Relaxed surfaces of NiSi2 (Fm-3m)

Miller indices refer to the conventional cell with roughly a = 5.4 Å. A slab's termination, or an adsorbate's site, needn't be the most stable one. Unless it was free, the lattice is the bulk crystal's, which may come from another functional.

A (110) slab with C added as an adsorbate (CNi8Si16), relaxed in RPBE with the first 12 atoms held:
25
Lattice="3.8744 5.4793 0 -3.8744 5.4793 0 0 0 19.7917" pbc="T T F"
Si -1.937 4.016 5.747
Si 1.937 4.016 5.747
Si -1.937 6.942 5.747
Si 1.937 6.942 5.747
Ni 0 0 5.75
Ni 0 5.479 5.75
Si 0 1.375 7.601
Si 0 4.104 7.601
Si 0 6.854 7.601
Si 0 9.583 7.601
Ni -1.937 2.74 7.805
Ni 1.937 2.74 7.805
Ni 0.004 0.04 9.486
Ni 0.004 5.439 9.486
Si -1.978 4.131 9.675
Si 1.986 4.131 9.675
Si -1.888 6.828 9.675
Si 1.896 6.828 9.675
Si 0.001 1.109 11.562
Ni -1.906 2.74 11.558
Ni 1.909 2.74 11.558
Si 0.001 4.37 11.562
Si 0.003 6.822 11.581
Si 0.003 9.616 11.581
C 0.004 2.74 12.372

A (110) slab with C added as an adsorbate (CNi8Si16), relaxed in RPBE with the first 12 atoms held:
25
Lattice="3.8744 5.4793 0 -3.8744 5.4793 0 0 0 19.7917" pbc="T T F"
Si -1.937 4.016 5.747
Si 1.937 4.016 5.747
Si -1.937 6.942 5.747
Si 1.937 6.942 5.747
Ni 0 0 5.75
Ni 0 5.479 5.75
Si 0 1.375 7.601
Si 0 4.104 7.601
Si 0 6.854 7.601
Si 0 9.583 7.601
Ni -1.937 2.74 7.805
Ni 1.937 2.74 7.805
Ni 0.019 5.496 9.502
Ni 3.855 5.496 9.502
Si -1.937 4.144 9.636
Si 1.937 4.167 9.587
Si -1.937 6.775 9.642
Si 1.937 6.864 9.667
C 1.937 3.63 11.445
Ni -1.937 2.82 11.558
Si -0.252 1.181 11.651
Si 0.095 4.205 11.659
Si 0.252 6.66 11.651
Si -0.095 9.685 11.659
Ni -1.937 7.282 11.837
